Relaxed structures from a DFT study of a recoiling N atom in AlN (P63mc); wurtzite structure, bonded to 4 Al, 192-atom cell at 0 K, 40° from pointing at a bonded neighbour, on a line that passes 1.2 Å from the Al atom 1.5 Å ahead

They can include metastable forms, forms that only their symmetry keeps from distorting, and reference structures, such as a clean host or a free molecule. Many lattices were held, and may come from another functional. Learned potentials proposed many of the starting structures, and made any amorphous part.

A supercell after a recoil (96 Al and 96 N atoms), relaxed in r2SCAN:
192
Lattice="4.6548 8.0624 -9.9511 -4.6548 -8.0624 -9.9511 -4.6548 13.4373 0" pbc="T T T"
N -1.596 4.427 -18.113
N -0.047 1.693 -17.983
N -3.176 7.125 -18.016
N -4.718 9.807 -18.026
N -3.159 12.477 -18.03
Al -0.128 3.49 -17.491
Al -1.617 6.201 -17.49
Al -1.625 0.821 -17.422
Al -3.161 8.911 -17.443
Al -4.717 11.592 -17.435
Al -3.146 14.256 -17.417
N -3.15 3.531 -15.574
N -0.044 3.534 -15.596
N -1.602 6.215 -15.575
N -0.05 8.906 -15.554
N -1.615 11.594 -15.552
N -1.611 0.834 -15.532
N -4.711 6.22 -15.542
N -6.262 8.904 -15.543
N -3.154 8.91 -15.547
N -4.719 11.595 -15.539
N -3.15 14.275 -15.533
Al -3.166 1.741 -14.968
Al -0.054 1.734 -14.971
Al -4.704 4.422 -14.976
Al -1.608 4.43 -14.984
Al 1.494 4.426 -14.967
Al -3.151 7.114 -14.976
Al -0.062 7.118 -14.974
Al -4.706 9.801 -14.96
Al -1.602 9.808 -14.96
Al -1.621 -0.959 -14.942
Al -3.162 12.481 -14.946
Al -1.602 15.171 -14.947
N -4.726 -0.975 -13.063
N -3.166 1.733 -13.069
N -0.064 1.745 -13.074
N -4.701 4.418 -13.074
N -1.602 4.425 -13.083
N 1.49 4.436 -13.076
N -3.143 7.111 -13.074
N -0.047 7.122 -13.077
N -4.675 9.802 -13.061
N -1.597 9.805 -13.064
N 1.512 9.829 -13.069
N -3.191 12.492 -13.054
N -1.624 15.194 -13.059
N -3.072 -3.664 -13.043
N -1.631 -0.962 -13.043
N -6.24 7.103 -13.05
N -0.145 12.493 -13.043
Al -3.185 -1.875 -12.459
Al -4.718 0.825 -12.482
Al -1.614 0.839 -12.486
Al -6.247 3.514 -12.48
Al -3.153 3.524 -12.486
Al -0.056 3.533 -12.48
Al -4.686 6.206 -12.487
Al -1.594 6.217 -12.487
Al 1.501 6.23 -12.48
Al -6.187 8.893 -12.466
Al -3.13 8.901 -12.481
Al -0.037 8.921 -12.482
Al -4.723 11.592 -12.468
Al -1.644 11.595 -12.454
Al -3.166 14.285 -12.476
Al -0.064 14.288 -12.469
Al -1.613 16.979 -12.469
Al 1.459 11.62 -12.437
N -4.705 0.844 -10.583
N -1.605 0.844 -10.586
N -6.254 3.52 -10.584
N -3.153 3.531 -10.586
N -0.055 3.535 -10.583
N -7.783 6.183 -10.562
N -4.699 6.215 -10.59
N -1.6 6.217 -10.587
N 1.5 6.221 -10.585
N -3.14 8.906 -10.584
N -0.05 8.903 -10.584
N 3.06 8.92 -10.555
N -4.717 11.594 -10.569
N -1.639 11.595 -10.558
N -3.168 14.287 -10.576
N -0.074 14.294 -10.564
N -1.615 16.979 -10.572
N -0.06 19.668 -10.569
N -3.161 -1.856 -10.536
N -6.298 -1.749 -10.52
N -6.208 8.901 -10.547
N 1.405 11.579 -10.522
N -4.534 -4.614 -10.354
Al -4.73 -0.939 -9.977
Al -1.603 -0.937 -9.992
Al -6.261 1.733 -9.988
Al -3.159 1.736 -10.005
Al -0.059 1.745 -9.992
Al -7.801 4.4 -9.976
Al -4.711 4.425 -10.005
Al -1.605 4.428 -9.997
Al 1.492 4.434 -9.987
Al -6.246 7.097 -9.984
Al -3.154 7.116 -10.005
Al -0.049 7.119 -10.001
Al 3.043 7.121 -9.982
Al -4.668 9.81 -9.983
Al -1.594 9.805 -9.988
Al 1.489 9.811 -9.97
Al -3.17 12.499 -9.98
Al -0.089 12.503 -9.964
Al -1.618 15.187 -9.984
Al 1.466 15.206 -9.962
Al -0.069 17.88 -9.973
Al -4.674 -6.392 -9.915
Al -3.07 -3.627 -9.947
N -4.699 -0.956 -8.08
N -1.602 -0.946 -8.09
N -6.258 1.734 -8.088
N -3.16 1.728 -8.113
N -0.059 1.743 -8.092
N -4.729 4.437 -8.116
N -1.614 4.431 -8.096
N 1.49 4.428 -8.088
N -6.271 7.12 -8.083
N -3.176 7.126 -8.116
N -0.047 7.122 -8.11
N 3.041 7.106 -8.081
N -4.707 9.815 -8.085
N -1.606 9.803 -8.088
N 1.5 9.794 -8.073
N -3.165 12.497 -8.081
N -0.071 12.503 -8.067
N -1.618 15.185 -8.084
Al -3.149 -1.792 -7.485
Al -4.709 0.848 -7.496
Al -1.607 0.861 -7.496
Al -6.259 3.526 -7.493
Al -3.185 3.525 -7.548
Al -0.057 3.533 -7.503
Al -4.7 6.213 -7.492
Al -1.612 6.245 -7.546
Al 1.487 6.215 -7.492
Al -6.212 8.888 -7.482
Al -3.148 8.904 -7.493
Al -0.055 8.905 -7.495
Al -4.704 11.605 -7.488
Al -1.61 11.595 -7.495
Al 1.503 11.605 -7.54
Al -3.161 14.288 -7.492
Al -0.067 14.29 -7.488
Al -1.613 16.972 -7.49
N -3.21 3.517 -5.686
N -1.62 6.27 -5.683
N -3.149 -1.849 -5.612
N -1.603 0.855 -5.598
N -0.067 3.538 -5.593
N -4.708 6.22 -5.596
N 1.486 6.209 -5.59
N -6.266 8.912 -5.611
N -3.169 8.915 -5.603
N -0.059 8.903 -5.597
N -4.713 11.603 -5.598
N -1.608 11.59 -5.599
N -3.157 14.285 -5.595
Al -1.661 4.458 -5.174
Al -1.599 -0.93 -4.999
Al -0.049 1.748 -4.99
Al -3.158 1.764 -5.016
Al -4.716 4.423 -4.985
Al 1.493 4.419 -4.99
Al -3.156 7.122 -4.983
Al -0.076 7.103 -5.013
Al -4.707 9.815 -5.001
Al -1.611 9.798 -5.009
Al -3.153 12.49 -5.011
Al -1.604 15.176 -5.003
N -2.085 4.696 -3.432
N -1.608 -0.922 -3.108
N 0.012 1.687 -3.096
N -3.203 7.192 -3.091
N -4.732 9.831 -3.111
N -1.608 9.795 -3.113
N -3.144 12.462 -3.116
Al -1.594 0.882 -2.505
Al -1.648 6.232 -2.485
Al -3.181 8.94 -2.503
Al -4.717 11.61 -2.516
Al -3.113 14.225 -2.51
Al 0.218 3.377 -2.341
N -1.285 4.258 -2.24
N -3.179 8.939 -0.607
Al -1.581 4.417 -0.282
